Relaxed crystal structures

Y2Cu2Ag (Cmmm), relaxed in r2SCAN:
{"group": "Cmmm", "cell": {"a": 3.985, "b": 14.071, "c": 3.633}, "sites": [["Y", "4i", 0, 0.127, 0], ["Cu", "4j", 0, 0.2991, 0.5], ["Ag", "2c", 0.5, 0, 0.5]]}

Cu2Cd2In (P-3m1), relaxed in r2SCAN:
{"group": "P-3m1", "cell": {"a": 4.413, "c": 5.419}, "sites": [["Cu", "2d", "1/3", "2/3", 0.1318], ["Cd", "2d", "1/3", "2/3", 0.6327], ["In", "1a", 0, 0, 0]]}

ZrCu2Si2 (I4/mmm), relaxed in r2SCAN:
{"group": "I4/mmm", "cell": {"a": 3.745, "c": 10.153}, "sites": [["Zr", "2a", 0, 0, 0], ["Cu", "4d", 0, 0.5, 0.25], ["Si", "4e", 0, 0, 0.3876]]}

La2Cu2Ga (Immm), relaxed in r2SCAN:
{"group": "Immm", "cell": {"a": 4.338, "b": 5.518, "c": 9.155}, "sites": [["La", "4i", 0, 0, 0.3018], ["Cu", "4g", 0, 0.2605, 0], ["Ga", "2b", 0, 0.5, 0.5]]}

La2Cu2Ga (Cmmm), relaxed in r2SCAN:
{"group": "Cmmm", "cell": {"a": 4.312, "b": 13.965, "c": 3.74}, "sites": [["La", "4i", 0, 0.1201, 0], ["Cu", "4j", 0, 0.2981, 0.5], ["Ga", "2c", 0.5, 0, 0.5]]}
